Relaxed crystal structures

Cd2SnO4 (Pbam), relaxed in PBE:
{"group": "Pbam", "cell": {"a": 5.646, "b": 10.11, "c": 3.241}, "sites": [["Cd", "4g", 0.0595, 0.3238, 0], ["Sn", "2b", 0, 0, 0.5], ["O", "4g", 0.2359, 0.0389, 0], ["O", "4h", 0.1345, 0.8083, 0.5]]}

Na4SnO4 (P-1), relaxed in PBE:
{"group": "P-1", "cell": {"a": 5.805, "b": 6.265, "c": 9.059, "alpha": 72.88, "beta": 76.01, "gamma": 64.45}, "sites": [["Na", "2i", 0.8517, 0.8261, 0.3278], ["Na", "2i", 0.2565, 0.7141, 0.5306], ["Na", "2i", 0.9049, 0.27, 0.0693], ["Na", "2i", 0.5049, 0.7882, 0.1422], ["Sn", "2i", 0.2603, 0.2801, 0.2622], ["O", "2i", 0.3371, 0.3584, 0.4357], ["O", "2i", 0.5717, 0.1574, 0.1116], ["O", "2i", -0.0481, 0.5554, 0.1768], ["O", "2i", 0.1289, 1.0156, 0.309]]}

K4SnO4 (P-1), relaxed in PBE:
{"group": "P-1", "cell": {"a": 6.58, "b": 6.597, "c": 10.029, "alpha": 84.99, "beta": 70.02, "gamma": 67.47}, "sites": [["K", "2i", 0.2768, 0.7316, 0.8271], ["K", "2i", 0.2777, 0.2411, 0.9825], ["K", "2i", 0.4549, 0.2677, 0.5626], ["K", "2i", -0.0639, 0.7683, 0.6088], ["Sn", "2i", 0.902, 0.2774, 0.7546], ["O", "2i", 0.1716, 0.0306, 0.6268], ["O", "2i", 0.7025, 0.462, 0.642], ["O", "2i", 0.0452, 0.4651, 0.8057], ["O", "2i", 0.7318, 0.147, 0.9187]]}

Rb4SnO4 (P-1), relaxed in PBE:
{"group": "P-1", "cell": {"a": 6.901, "b": 6.899, "c": 10.436, "alpha": 85.07, "beta": 69.42, "gamma": 66.64}, "sites": [["Rb", "2i", 0.2613, 0.7442, 0.8354], ["Rb", "2i", 0.2889, 0.2423, 0.9752], ["Rb", "2i", 0.452, 0.2719, 0.5612], ["Rb", "2i", 0.9232, 0.777, 0.6166], ["Sn", "2i", 0.9036, 0.2734, 0.7528], ["O", "2i", 0.171, 0.0386, 0.6267], ["O", "2i", 0.7044, 0.4505, 0.6494], ["O", "2i", 0.0284, 0.456, 0.8096], ["O", "2i", 0.7526, 0.1319, 0.9065]]}

Na2SnO3 (C2/m), relaxed in PBE:
{"group": "C2/m", "cell": {"a": 5.62, "b": 9.717, "c": 5.858, "beta": 109.11}, "sites": [["Sn", "4g", 0, 0.1673, 0], ["Na", "2b", 0, 0.5, 0], ["Na", "2c", 0, 0, 0.5], ["Na", "4h", 0, 0.6591, 0.5], ["O", "4i", 0.2026, 0, 0.2132], ["O", "8j", 0.2575, 0.3153, 0.2117]]}

Rb2SnO3 (Cmc21), relaxed in PBE:
{"group": "Cmc2_1", "cell": {"a": 10.902, "b": 7.525, "c": 5.867}, "sites": [["Rb", "8b", 0.3391, 0.1411, 0.25], ["Sn", "4a", 0, 0.0861, 0.2687], ["O", "8b", 0.1245, 0.0114, 1.0129], ["O", "4a", 0, 0.345, 0.303]]}
